Relaxed structures from a DFT study of these cases:
- the reaction Ru(PhEt)(Et-chd) → Ru(PhEt)* + Et-chd* (Ru(PhEt)(Et-chd) = (1-ethyl-1,4-cyclohexadiene)(ethylbenzene)ruthenium) on bare Ru(0001)
- (1-ethyl-1,4-cyclohexadiene)(ethylbenzene)ruthenium adsorbed on bare Ru(0001)

They can include metastable forms and reference structures, such as a clean host or a free molecule. Learned potentials proposed many of the starting structures, and made any amorphous part.

A slab (C16H22Ru65), relaxed in r2SCAN+rVV10 with the first 32 atoms held:
103
Lattice="10.788 0 0 -5.394 9.3427 0 0 0 30" pbc="T T F"
Ru 0 1.557 6
Ru 2.697 1.557 6
Ru 5.394 1.557 6
Ru 8.091 1.557 6
Ru -1.348 3.893 6
Ru 1.348 3.893 6
Ru 4.045 3.893 6
Ru 6.743 3.893 6
Ru -2.697 6.228 6
Ru 0 6.228 6
Ru 2.697 6.228 6
Ru 5.394 6.228 6
Ru -4.045 8.564 6
Ru -1.348 8.564 6
Ru 1.348 8.564 6
Ru 4.045 8.564 6
Ru 1.348 0.779 8.126
Ru 4.045 0.779 8.126
Ru 6.743 0.779 8.126
Ru 9.44 0.779 8.126
Ru 0 3.114 8.126
Ru 2.697 3.114 8.126
Ru 5.394 3.114 8.126
Ru 8.091 3.114 8.126
Ru -1.348 5.45 8.126
Ru 1.348 5.45 8.126
Ru 4.045 5.45 8.126
Ru 6.743 5.45 8.126
Ru -2.697 7.786 8.126
Ru 0 7.786 8.126
Ru 2.697 7.786 8.126
Ru 5.394 7.786 8.126
Ru -0.006 1.561 10.241
Ru 2.698 1.562 10.245
Ru 1.347 3.897 10.25
Ru -0.003 6.224 10.246
Ru -4.048 8.56 10.245
Ru -1.353 8.567 10.24
Ru 1.35 8.569 10.246
Ru 5.393 1.554 10.255
Ru 8.097 1.553 10.263
Ru -1.34 3.89 10.26
Ru 4.046 3.895 10.264
Ru 6.738 3.895 10.259
Ru -2.693 6.23 10.255
Ru 2.69 6.233 10.258
Ru 5.392 6.227 10.264
Ru 4.042 8.564 10.254
Ru 1.363 0.77 12.293
Ru 4.076 0.774 12.291
Ru 6.707 0.766 12.295
Ru 2.73 3.146 12.301
Ru 5.37 3.109 12.296
Ru 8.055 3.137 12.302
Ru -1.354 5.487 12.293
Ru 1.352 5.49 12.296
Ru 4.039 5.455 12.305
Ru 6.737 5.472 12.297
Ru 5.388 7.739 12.305
Ru -2.674 7.758 12.291
Ru -0.01 7.792 12.305
Ru 2.664 7.761 12.297
Ru 9.406 0.763 12.373
Ru -0.005 3.143 12.382
H 7.738 3.473 14.283
C -0.053 0.174 14.398
C 1.112 2.376 14.422
C 1.198 0.919 14.467
C 9.451 0.849 14.619
H 2.022 2.945 14.629
C -0.173 3.057 14.605
H 5.379 8.443 14.601
H 2.126 0.426 14.737
H 8.621 0.234 14.944
C 9.431 2.27 14.945
H -0.149 4.088 14.939
H 6.721 1.354 15.15
C 8.149 2.987 15.221
C 7.027 2.163 15.821
H 8.372 3.867 15.833
H 6.148 2.791 15.973
Ru 0.064 1.526 16.356
H 7.323 1.733 16.779
H 0.816 4.675 17.114
H -0.929 4.654 17.339
H 2.217 2.708 17.693
H 5.551 8.44 17.737
C 0.022 4.372 17.805
H 8.783 0.372 17.855
C 1.303 2.178 17.947
C 0.153 0.157 17.971
C 9.724 0.878 18.049
C 0.072 2.886 18.016
H 2.283 0.288 18.307
C 1.371 0.81 18.599
H 8.799 2.741 18.612
C -1.051 2.203 18.774
H 0.128 6.206 18.969
C 0.173 5.127 19.128
H 1.129 4.891 19.6
H 1.343 0.837 19.702
H -0.621 4.857 19.826
H -0.895 2.131 19.864

A slab (C16H22Ru65), relaxed in r2SCAN+rVV10 with the first 32 atoms held:
103
Lattice="10.788 0 0 -5.394 9.3427 0 0 0 30" pbc="T T F"
Ru 0 1.557 6
Ru 2.697 1.557 6
Ru 5.394 1.557 6
Ru 8.091 1.557 6
Ru -1.348 3.893 6
Ru 1.348 3.893 6
Ru 4.045 3.893 6
Ru 6.743 3.893 6
Ru -2.697 6.228 6
Ru 0 6.228 6
Ru 2.697 6.228 6
Ru 5.394 6.228 6
Ru -4.045 8.564 6
Ru -1.348 8.564 6
Ru 1.348 8.564 6
Ru 4.045 8.564 6
Ru 1.348 0.779 8.126
Ru 4.045 0.779 8.126
Ru 6.743 0.779 8.126
Ru 9.44 0.779 8.126
Ru 0 3.114 8.126
Ru 2.697 3.114 8.126
Ru 5.394 3.114 8.126
Ru 8.091 3.114 8.126
Ru -1.348 5.45 8.126
Ru 1.348 5.45 8.126
Ru 4.045 5.45 8.126
Ru 6.743 5.45 8.126
Ru -2.697 7.786 8.126
Ru 0 7.786 8.126
Ru 2.697 7.786 8.126
Ru 5.394 7.786 8.126
Ru 8.086 1.559 10.246
Ru 0 6.23 10.249
Ru 2.7 6.231 10.244
Ru 5.394 6.225 10.247
Ru 4.042 8.563 10.237
Ru 0.008 1.558 10.25
Ru 2.694 1.559 10.253
Ru 5.397 1.552 10.262
Ru -1.343 3.892 10.254
Ru 1.349 3.889 10.251
Ru 4.042 3.896 10.251
Ru 6.746 3.893 10.261
Ru -2.695 6.235 10.254
Ru -4.047 8.57 10.257
Ru -1.354 8.559 10.259
Ru 1.351 8.563 10.253
Ru 4.076 0.791 12.298
Ru 6.74 0.775 12.297
Ru 9.433 0.785 12.323
Ru 5.408 3.127 12.296
Ru 8.087 3.124 12.296
Ru -0.008 3.154 12.295
Ru 2.709 3.155 12.292
Ru -1.341 5.443 12.303
Ru 4.032 5.413 12.287
Ru 6.742 5.404 12.288
Ru 1.349 5.456 12.301
Ru -2.674 7.77 12.31
Ru 0.014 7.777 12.301
Ru 2.658 7.774 12.294
Ru 1.388 0.801 12.415
Ru 5.396 7.745 12.36
H 3.941 0.919 14.387
C 4.635 8.356 14.415
C 10.067 0.469 14.508
C 0.589 1.122 14.52
C 5.881 7.574 14.513
C 1.84 0.355 14.648
H 3.698 7.854 14.652
H 9.181 1.024 14.813
H 0.61 2.171 14.795
H 2.676 3.096 14.792
H 5.807 6.528 14.784
C -3.661 8.255 14.806
H -2.761 7.67 14.993
C 3.124 0.991 15.149
C 3.025 2.433 15.599
H 4.007 2.802 15.897
H 3.504 0.366 15.964
Ru -5.017 8.976 16.337
H 2.335 2.541 16.441
H 4.857 5.813 16.78
H 6.606 5.753 16.974
C 5.671 6.009 17.487
H 3.55 7.784 17.53
C 5.675 7.463 17.864
C 4.484 8.235 17.857
H 2.475 0.539 17.967
H 0.366 1.921 17.962
C 1.508 0.065 18.096
C 0.323 0.844 18.085
H 8.977 0.774 18.407
H 5.507 4.058 18.431
H -3.052 7.458 18.478
C 9.865 0.187 18.647
C 5.507 5.111 18.716
C -3.966 8.018 18.688
H 4.569 5.327 19.23
H 6.322 5.265 19.426
H 9.886 0.046 19.741
H -4.132 7.991 19.778

A slab (C16H22Ru65), relaxed in r2SCAN+rVV10 with the first 32 atoms held:
103
Lattice="10.788 0 0 -5.394 9.3427 0 0 0 30" pbc="T T F"
Ru 0 1.557 6
Ru 2.697 1.557 6
Ru 5.394 1.557 6
Ru 8.091 1.557 6
Ru -1.348 3.893 6
Ru 1.348 3.893 6
Ru 4.045 3.893 6
Ru 6.743 3.893 6
Ru -2.697 6.228 6
Ru 0 6.228 6
Ru 2.697 6.228 6
Ru 5.394 6.228 6
Ru -4.045 8.564 6
Ru -1.348 8.564 6
Ru 1.348 8.564 6
Ru 4.045 8.564 6
Ru 1.348 0.779 8.126
Ru 4.045 0.779 8.126
Ru 6.743 0.779 8.126
Ru 9.44 0.779 8.126
Ru 0 3.114 8.126
Ru 2.697 3.114 8.126
Ru 5.394 3.114 8.126
Ru 8.091 3.114 8.126
Ru -1.348 5.45 8.126
Ru 1.348 5.45 8.126
Ru 4.045 5.45 8.126
Ru 6.743 5.45 8.126
Ru -2.697 7.786 8.126
Ru 0 7.786 8.126
Ru 2.697 7.786 8.126
Ru 5.394 7.786 8.126
Ru 8.086 1.557 10.248
Ru -1.351 3.899 10.248
Ru 6.739 3.893 10.246
Ru 0.001 6.231 10.247
Ru 2.697 6.234 10.243
Ru 1.339 8.562 10.249
Ru -0.006 1.561 10.259
Ru 2.701 1.56 10.263
Ru 5.398 1.558 10.251
Ru 1.348 3.896 10.256
Ru 4.043 3.898 10.25
Ru -2.697 6.229 10.254
Ru 5.388 6.229 10.253
Ru -4.048 8.559 10.258
Ru -1.354 8.562 10.256
Ru 4.043 8.568 10.255
Ru 1.338 0.782 12.302
Ru 4.026 0.797 12.299
Ru 6.756 0.812 12.283
Ru 9.462 0.804 12.291
Ru -0.01 3.086 12.292
Ru 2.699 3.091 12.291
Ru 5.392 3.126 12.296
Ru 8.087 3.118 12.297
Ru -1.382 5.434 12.287
Ru 4.07 5.431 12.288
Ru 6.738 5.449 12.301
Ru -2.74 7.783 12.293
Ru 5.418 7.795 12.295
Ru 1.346 5.411 12.395
Ru -0.043 7.794 12.364
Ru 2.711 7.822 12.382
H 4.38 0.521 14.369
C 0.658 5.733 14.489
C 2.114 5.822 14.472
C 1.931 8.373 14.533
C 2.738 7.152 14.558
C -0.123 6.967 14.652
C 0.478 8.29 14.685
H 0.192 4.815 14.829
H 2.705 4.969 14.788
H 3.785 7.218 14.827
H 2.421 9.297 14.817
H -1.169 6.873 14.925
H 6.44 1.761 15.036
C 5.031 0.111 15.18
C 5.802 1.272 15.78
H -1.085 9.057 15.899
H 5.104 2.027 16.145
Ru 1.379 7.024 16.336
H 6.425 0.937 16.612
H 4.343 8.341 16.944
H 8.662 0.352 17.266
H 3.682 6.001 17.56
C 3.667 8.767 17.693
H -0.417 5.442 17.788
C 2.722 6.404 17.875
C 0.43 6.088 17.997
C 2.544 7.808 17.97
H -0.718 7.938 17.966
C 0.263 7.49 18.103
H 1.838 4.475 18.259
C 1.711 5.513 18.57
H 1.207 9.341 18.688
H -0.135 0.46 18.755
C 1.358 8.265 18.8
C 4.453 9.097 18.964
H 4.892 8.193 19.392
H 9.198 0.2 19.721
H 1.764 5.539 19.672
H 1.449 8.055 19.879

A slab (C16H22Ru65), relaxed in r2SCAN+rVV10 with the first 32 atoms held:
103
Lattice="10.788 0 0 -5.394 9.3427 0 0 0 30" pbc="T T F"
Ru 0 1.557 6
Ru 2.697 1.557 6
Ru 5.394 1.557 6
Ru 8.091 1.557 6
Ru -1.348 3.893 6
Ru 1.348 3.893 6
Ru 4.045 3.893 6
Ru 6.743 3.893 6
Ru -2.697 6.228 6
Ru 0 6.228 6
Ru 2.697 6.228 6
Ru 5.394 6.228 6
Ru -4.045 8.564 6
Ru -1.348 8.564 6
Ru 1.348 8.564 6
Ru 4.045 8.564 6
Ru 1.348 0.779 8.126
Ru 4.045 0.779 8.126
Ru 6.743 0.779 8.126
Ru 9.44 0.779 8.126
Ru 0 3.114 8.126
Ru 2.697 3.114 8.126
Ru 5.394 3.114 8.126
Ru 8.091 3.114 8.126
Ru -1.348 5.45 8.126
Ru 1.348 5.45 8.126
Ru 4.045 5.45 8.126
Ru 6.743 5.45 8.126
Ru -2.697 7.786 8.126
Ru 0 7.786 8.126
Ru 2.697 7.786 8.126
Ru 5.394 7.786 8.126
Ru 5.393 6.23 10.25
Ru -4.049 8.563 10.246
Ru -1.349 8.563 10.246
Ru 4.046 8.567 10.249
Ru -0.005 1.565 10.258
Ru 2.693 1.558 10.25
Ru 5.393 1.561 10.259
Ru 8.09 1.555 10.256
Ru -1.349 3.897 10.26
Ru 1.347 3.892 10.251
Ru 4.041 3.893 10.253
Ru 6.738 3.895 10.255
Ru -2.695 6.227 10.257
Ru -0.004 6.23 10.251
Ru 2.693 6.228 10.25
Ru 1.344 8.564 10.253
Ru 1.337 0.779 12.338
Ru 4.079 0.799 12.283
Ru 6.747 0.779 12.305
Ru 9.411 0.782 12.301
Ru -0.017 3.144 12.303
Ru 2.702 3.131 12.301
Ru 5.392 3.122 12.303
Ru 8.09 3.113 12.306
Ru -1.339 5.434 12.304
Ru 6.732 5.436 12.303
Ru 1.345 5.451 12.309
Ru 4.035 5.452 12.301
Ru -2.702 7.798 12.348
Ru 0.018 7.78 12.295
Ru 2.694 7.789 12.305
Ru 5.349 7.763 12.288
H 0.749 0.44 14.217
H -3.143 7.589 14.239
C -2.78 8.584 14.636
C 1.784 0.421 14.66
H 4.657 0.044 14.881
H 3.196 2.097 14.928
H 6.634 5.352 14.904
H 4.664 6.989 14.961
C 2.33 1.614 15.42
H -0.971 7.717 15.409
C -1.457 8.695 15.361
H 1.552 2.374 15.52
H 5.698 3.167 15.522
H 4.428 4.389 15.554
C 5.351 4.065 16.043
C 6.415 5.158 15.968
C 5.02 7.272 15.951
H 3.776 9.044 16.026
H 7.352 4.82 16.419
Ru -4.022 8.563 16.411
C 5.969 6.434 16.613
C 4.507 8.446 16.561
C 2.641 0.953 16.745
C -1.938 9.141 16.73
H 0.788 8.952 17.046
H 5.119 3.803 17.079
H 2.475 1.489 17.675
C 5.017 8.868 17.798
C 6.467 6.86 17.861
H -1.118 7.583 17.94
C -1.176 8.676 17.938
C 0.242 9.257 17.942
H 5.606 1.006 17.957
H 10.072 0.449 18.25
H -3.563 6.272 18.365
C 6.043 8.098 18.419
H 0.806 8.914 18.811
H -1.706 8.974 18.849
H -4.3 8.445 19.344

A slab (C16H22Ru65), relaxed in r2SCAN+rVV10 with the first 32 atoms held:
103
Lattice="10.788 0 0 -5.394 9.3427 0 0 0 30" pbc="T T F"
Ru 0 1.557 6
Ru 2.697 1.557 6
Ru 5.394 1.557 6
Ru 8.091 1.557 6
Ru -1.348 3.893 6
Ru 1.348 3.893 6
Ru 4.045 3.893 6
Ru 6.743 3.893 6
Ru -2.697 6.228 6
Ru 0 6.228 6
Ru 2.697 6.228 6
Ru 5.394 6.228 6
Ru -4.045 8.564 6
Ru -1.348 8.564 6
Ru 1.348 8.564 6
Ru 4.045 8.564 6
Ru 1.348 0.779 8.126
Ru 4.045 0.779 8.126
Ru 6.743 0.779 8.126
Ru 9.44 0.779 8.126
Ru 0 3.114 8.126
Ru 2.697 3.114 8.126
Ru 5.394 3.114 8.126
Ru 8.091 3.114 8.126
Ru -1.348 5.45 8.126
Ru 1.348 5.45 8.126
Ru 4.045 5.45 8.126
Ru 6.743 5.45 8.126
Ru -2.697 7.786 8.126
Ru 0 7.786 8.126
Ru 2.697 7.786 8.126
Ru 5.394 7.786 8.126
Ru 6.739 3.89 10.246
Ru -2.694 6.234 10.247
Ru 2.694 6.227 10.249
Ru 5.39 6.231 10.24
Ru 1.341 8.567 10.241
Ru 4.048 8.569 10.244
Ru 0.001 1.56 10.265
Ru 2.693 1.561 10.26
Ru 5.4 1.555 10.264
Ru 8.089 1.561 10.251
Ru -1.356 3.897 10.258
Ru 1.347 3.893 10.263
Ru 4.047 3.897 10.253
Ru -0.003 6.23 10.256
Ru -4.044 8.56 10.255
Ru -1.344 8.56 10.258
Ru 1.327 0.773 12.298
Ru 4.006 0.797 12.303
Ru 6.739 0.813 12.347
Ru 9.48 0.805 12.3
Ru -0.008 3.117 12.305
Ru 2.689 3.139 12.295
Ru 5.387 3.152 12.293
Ru 8.096 3.15 12.296
Ru -1.385 5.426 12.297
Ru 1.335 5.407 12.308
Ru 4.067 5.424 12.291
Ru 6.733 5.455 12.305
Ru -2.732 7.769 12.293
Ru 2.717 7.782 12.297
Ru 5.429 7.782 12.291
Ru -0.026 7.77 12.39
H 3.559 0.856 14.264
C 1.213 7.143 14.354
C 2.516 7.795 14.482
C 2.54 9.247 14.505
C 6.712 0.698 14.589
H 1.174 6.072 14.581
C -0.003 7.921 14.647
H 8.888 0.407 14.674
H 3.402 7.225 14.74
C 5.471 0.013 14.908
H 6.825 1.724 14.916
H -0.894 7.39 14.963
H 4.909 2.806 15.136
C 4.204 0.752 15.192
H 3.567 0.111 15.812
C 4.341 2.136 15.791
H 3.354 2.585 15.918
Ru 1.409 8.463 16.353
H 4.835 2.092 16.763
H 8.5 1.88 17.05
H 6.855 2.415 17.357
H 3.854 8.939 17.628
C 7.688 1.848 17.784
H 0.809 6.122 17.75
H -0.871 8 17.916
C 2.833 8.719 17.931
C 7.28 0.423 18.021
C 1.131 7.137 17.966
C 0.186 8.195 18.07
H 3.205 6.621 18.267
C 2.496 7.389 18.577
H 5.283 0.903 18.673
C 6.017 0.104 18.8
H 8.432 3.556 18.905
C 8.138 2.521 19.084
H 8.99 1.993 19.517
H 2.498 7.418 19.68
H 7.335 2.522 19.823
H 0.784 9.316 19.883

A slab (C16H22Ru65), relaxed in r2SCAN+rVV10 with the first 32 atoms held:
103
Lattice="10.788 0 0 -5.394 9.3427 0 0 0 30" pbc="T T F"
Ru 0 1.557 6
Ru 2.697 1.557 6
Ru 5.394 1.557 6
Ru 8.091 1.557 6
Ru -1.348 3.893 6
Ru 1.349 3.893 6
Ru 4.046 3.893 6
Ru 6.743 3.893 6
Ru -2.697 6.229 6
Ru 0 6.229 6
Ru 2.697 6.229 6
Ru 5.394 6.229 6
Ru -4.045 8.564 6
Ru -1.348 8.564 6
Ru 1.349 8.564 6
Ru 4.046 8.564 6
Ru 1.349 0.779 8.126
Ru 4.045 0.779 8.126
Ru 6.743 0.779 8.126
Ru 9.44 0.779 8.126
Ru 0 3.114 8.126
Ru 2.697 3.114 8.126
Ru 5.394 3.114 8.126
Ru 8.091 3.114 8.126
Ru -1.348 5.45 8.126
Ru 1.349 5.45 8.126
Ru 4.046 5.45 8.126
Ru 6.743 5.45 8.126
Ru -2.697 7.786 8.126
Ru 0 7.786 8.126
Ru 2.697 7.786 8.126
Ru 5.394 7.786 8.126
Ru 5.392 1.555 10.246
Ru 8.085 1.552 10.239
Ru 6.74 3.88 10.247
Ru -0.007 6.236 10.247
Ru 2.694 6.232 10.248
Ru 5.378 6.238 10.234
Ru 4.034 8.564 10.233
Ru 2.687 1.547 10.26
Ru 0.006 1.563 10.251
Ru -1.361 3.899 10.256
Ru 1.334 3.894 10.26
Ru 4.043 3.894 10.252
Ru -2.7 6.229 10.251
Ru -4.052 8.556 10.259
Ru -1.353 8.558 10.265
Ru 1.362 8.579 10.281
Ru 1.361 0.761 12.302
Ru 4.006 0.77 12.291
Ru 9.465 0.795 12.293
Ru -0.005 3.134 12.3
Ru 2.678 3.118 12.292
Ru 5.372 3.144 12.29
Ru 8.084 3.127 12.301
Ru 1.328 5.423 12.29
Ru 4.061 5.412 12.29
Ru 6.612 5.386 12.321
Ru -0.018 7.782 12.3
Ru 5.388 7.781 12.29
Ru -2.715 7.884 12.348
Ru -1.25 5.385 12.356
Ru 2.674 7.737 12.446
Ru 6.693 0.788 12.458
H 9.765 0.825 14.242
Ru -2.765 6.076 14.212
C 7.585 1.115 14.447
C 2.098 7.581 14.54
C 3.364 8.227 14.466
C 6.312 0.492 14.592
H -0.046 7.905 14.559
C 8.851 0.358 14.74
H 7.635 2.175 14.702
H 4.248 7.652 14.741
H 4.209 0.935 14.845
H 5.247 2.34 14.778
H 2.088 6.54 14.858
C 0.884 8.37 14.957
C 5.187 1.318 15.183
H -1.332 3.119 15.297
H 0.671 4.586 15.304
H 5.415 5.722 15.72
H 9.145 0.532 15.794
H -4.447 8.06 15.782
H 6.943 3.784 15.866
C 7.352 4.784 15.934
C 6.475 5.892 15.864
C -3.795 7.204 15.899
C -2.396 7.394 16.017
H -1.991 8.397 16
C -2.031 4.96 16.073
C -1.532 6.283 16.137
H 0.771 8.275 16.053
H 0.927 3.115 16.223
C -1.128 3.755 16.166
C 0.362 4.048 16.206
H -0.467 6.44 16.213
C 5.212 1.391 16.713
H 6.187 1.738 17.068
H 4.453 2.089 17.073
H -1.423 3.179 17.052
H 0.644 4.632 17.086
H 5.018 0.423 17.179

A slab (C16H22Ru65), relaxed in r2SCAN+rVV10 with the first 32 atoms held:
103
Lattice="10.788 0 0 -5.394 9.3427 0 0 0 30" pbc="T T F"
Ru 0 1.557 6
Ru 2.697 1.557 6
Ru 5.394 1.557 6
Ru 8.091 1.557 6
Ru -1.348 3.893 6
Ru 1.349 3.893 6
Ru 4.046 3.893 6
Ru 6.743 3.893 6
Ru -2.697 6.229 6
Ru 0 6.229 6
Ru 2.697 6.229 6
Ru 5.394 6.229 6
Ru -4.045 8.564 6
Ru -1.348 8.564 6
Ru 1.349 8.564 6
Ru 4.046 8.564 6
Ru 1.349 0.779 8.126
Ru 4.045 0.779 8.126
Ru 6.743 0.779 8.126
Ru 9.44 0.779 8.126
Ru 0 3.114 8.126
Ru 2.697 3.114 8.126
Ru 5.394 3.114 8.126
Ru 8.091 3.114 8.126
Ru -1.348 5.45 8.126
Ru 1.349 5.45 8.126
Ru 4.046 5.45 8.126
Ru 6.743 5.45 8.126
Ru -2.697 7.786 8.126
Ru 0 7.786 8.126
Ru 2.697 7.786 8.126
Ru 5.394 7.786 8.126
Ru 0.01 1.547 10.248
Ru 2.697 1.559 10.238
Ru 5.39 1.56 10.247
Ru 8.091 1.561 10.233
Ru -1.349 3.866 10.214
Ru 0 6.233 10.249
Ru 1.351 8.562 10.236
Ru 1.343 3.911 10.252
Ru 4.04 3.896 10.252
Ru 6.741 3.891 10.259
Ru -2.696 6.23 10.257
Ru 2.676 6.224 10.263
Ru 5.4 6.241 10.26
Ru -4.042 8.562 10.279
Ru -1.335 8.559 10.278
Ru 4.059 8.568 10.258
Ru 1.339 0.755 12.306
Ru 4.076 0.797 12.3
Ru 6.732 0.779 12.301
Ru 9.418 0.763 12.286
Ru 5.406 3.093 12.289
Ru 8.068 3.119 12.286
Ru 2.7 3.154 12.327
Ru -1.461 5.338 12.286
Ru 6.741 5.427 12.303
Ru 4.048 5.479 12.303
Ru 2.708 7.827 12.292
Ru 5.39 7.824 12.29
Ru -0.031 3.108 12.357
Ru 1.412 5.459 12.437
Ru -2.674 7.801 12.396
Ru 0.041 7.929 12.354
Ru -0.595 6.472 14.187
C 1.162 2.632 14.331
H 4.181 5.552 14.32
C 2.326 3.487 14.409
H 7.092 5.497 14.395
H -2.814 8.189 14.431
H 1.305 1.56 14.525
C -0.155 3.168 14.569
C 2.074 4.955 14.568
H 2.578 7.699 14.603
H -0.944 2.455 14.798
H 3.192 3.078 14.935
C -2.496 7.237 14.938
C 3.32 5.689 15.036
H 6.201 6.829 15.103
C -0.254 4.448 15.245
C 7.151 6.286 15.198
C 0.864 5.298 15.335
C 3.163 7.161 15.368
H 4.129 7.661 15.451
H -1.083 4.557 15.937
H 3.714 5.161 15.921
C -1.466 7.385 15.916
H -0.903 8.322 15.887
H 0.972 5.95 16.199
H 2.628 7.306 16.31
C 7.206 5.553 16.493
H 6.423 4.815 16.655
C -1.563 6.753 17.279
C -2.655 5.736 17.435
H -0.603 6.307 17.575
H -1.786 3.105 17.925
H -1.73 7.545 18.026
H -0.584 4.23 18.551
C -1.587 3.831 18.715
C -2.647 4.938 18.708
H 7.155 4.491 18.861
H -2.467 5.61 19.555
H -1.583 3.303 19.67
